Relaxed structures: CuMn4GaSe8

In CuMn4GaSe8, one Mn atom in 8 was replaced by Ni or Ge. All runs used one cell of 28 atoms, in which the atoms and the lattice relaxed.

Ni substituting for Mn in CuMn4GaSe8 (I-4m2), 1 in 8, spin-polarized, relaxed in PBEsol (doubtful):
28
Lattice="-5.1388 0 5.1388 -5.1551 0.0154 -5.1551 0.0154 -10.3439 0.0154" pbc="T T T"
Cu -5.106 -10.287 -5.106
Se -6.265 -6.328 -3.993
Se -3.989 -4.037 -3.989
Se -3.753 -8.917 -3.753
Ni -3.818 -6.496 -3.818
Se -6.481 -1.355 -3.809
Ga -2.612 -2.579 -2.612
Se -3.755 -6.55 -1.394
Se -6.49 -3.821 -1.352
Mn -3.798 -8.979 -1.328
Se -1.33 -8.966 -1.33
Mn -1.327 -6.5 -1.327
Se -8.948 -1.355 -1.342
Mn -6.479 -1.324 -1.34
Se -6.315 -9.123 -1.176
Se -1.195 -3.992 -1.195
Se -3.969 -1.151 -1.176
Se -9.132 -6.328 -1.126
Cu -5.149 -5.236 -0.01
Se -3.96 -9.16 1.179
Se -6.314 -1.151 1.17
Mn -6.467 -8.979 1.341
Mn -1.328 -3.851 1.327
Se -3.797 -3.84 1.341
Mn -3.798 -1.351 1.341
Se -6.533 -6.55 1.384
Ga -2.573 -7.701 2.565
Mn -3.812 -3.851 3.811

Ni substituting for Mn in CuMn4GaSe8 (I-4m2), 1 in 8, spin-polarized, relaxed in r2SCAN (doubtful):
28
Lattice="-5.2844 0 5.2844 -5.2801 -0.0039 -5.2801 -0.004 -10.5607 -0.004" pbc="T T T"
Cu -5.263 -10.54 -5.263
Se -6.468 -6.53 -4.042
Se -4.039 -4.11 -4.039
Se -3.917 -9.112 -3.917
Ni -3.929 -6.632 -3.929
Mn -6.636 -3.938 -3.908
Se -6.639 -1.387 -3.909
Ga -2.658 -2.661 -2.658
Mn -3.925 -9.174 -1.38
Se -1.376 -9.188 -1.376
Se -3.909 -6.644 -1.435
Mn -1.369 -6.648 -1.369
Mn -9.192 -3.938 -1.351
Se -6.642 -3.925 -1.357
Se -9.193 -1.387 -1.355
Mn -6.646 -1.374 -1.361
Se -6.529 -9.319 -1.245
Se -9.327 -6.53 -1.184
Se -1.245 -4.047 -1.245
Se -4.041 -1.232 -1.25
Cu -5.281 -5.331 0.003
Se -4.052 -9.3 1.232
Se -6.534 -1.232 1.243
Mn -6.665 -9.174 1.359
Se -6.719 -6.644 1.375
Se -3.904 -3.941 1.381
Mn -3.917 -1.373 1.367
Ga -2.646 -7.885 2.638

Ge substituting for Mn in CuMn4GaSe8 (I-4m2), 1 in 8, spin-polarized, relaxed in PBEsol:
28
Lattice="-5.1841 0 5.1841 -5.2307 0.0411 -5.2307 0.041 -10.3977 0.041" pbc="T T T"
Se -4.073 -3.865 -4.073
Se -3.78 -9.099 -3.78
Ge -3.85 -6.515 -3.85
Ga -7.782 -7.793 -2.598
Ga -2.602 -2.567 -2.602
Se -6.575 -3.805 -1.39
Mn -6.558 -1.318 -1.373
Mn -3.807 -9.043 -1.314
Se -1.316 -9.035 -1.316
Se -3.786 -6.576 -1.276
Mn -1.32 -6.54 -1.32
Se -6.351 -9.179 -1.167
Se -1.2 -3.993 -1.2
Se -4.022 -1.174 -1.183
Cu -5.207 -5.153 -0.023
Cu -0.004 -0.002 -0.004
Se -3.968 -9.244 1.216
Se -1.26 -6.34 1.176
Se -6.367 -1.174 1.162
Mn -1.342 -3.84 1.346
Mn -3.839 -1.35 1.345
Mn -6.498 -9.043 1.377
Se -6.46 -6.576 1.398
Se -3.831 -3.801 1.353
Se -1.366 -1.355 1.368
Mn -3.838 -3.84 3.842
Se -3.816 -1.355 3.818
Se -4.008 -6.34 3.924

Ge substituting for Mn in CuMn4GaSe8 (I-4m2), 1 in 8, spin-polarized, relaxed in r2SCAN:
28
Lattice="-5.2957 0 5.2957 -5.3182 0.0176 -5.3182 0.0173 -10.6736 0.0173" pbc="T T T"
Se -4.08 -4.018 -4.08
Se -3.901 -9.32 -3.901
Ge -3.902 -6.737 -3.902
Ga -2.65 -2.647 -2.65
Mn -3.916 -9.288 -1.356
Se -1.355 -9.285 -1.355
Mn -1.356 -6.726 -1.356
Se -6.692 -3.937 -1.396
Mn -6.683 -1.367 -1.388
Se -3.901 -6.731 -1.33
Se -1.254 -4.079 -1.254
Se -6.545 -9.404 -1.249
Se -4.066 -1.241 -1.249
Cu -5.313 -5.289 -0.017
Cu -0.012 -0.004 -0.012
Se -1.28 -6.567 1.235
Se -6.544 -1.241 1.229
Se -4.038 -9.439 1.258
Mn -6.652 -9.288 1.38
Se -6.626 -6.731 1.395
Mn -1.36 -3.95 1.368
Se -3.923 -3.934 1.373
Mn -3.934 -1.381 1.362
Se -1.378 -1.387 1.374
Ga -2.636 -8.021 2.66
Mn -3.928 -3.95 3.936
Se -3.922 -1.387 3.917
Se -4.061 -6.567 4.016
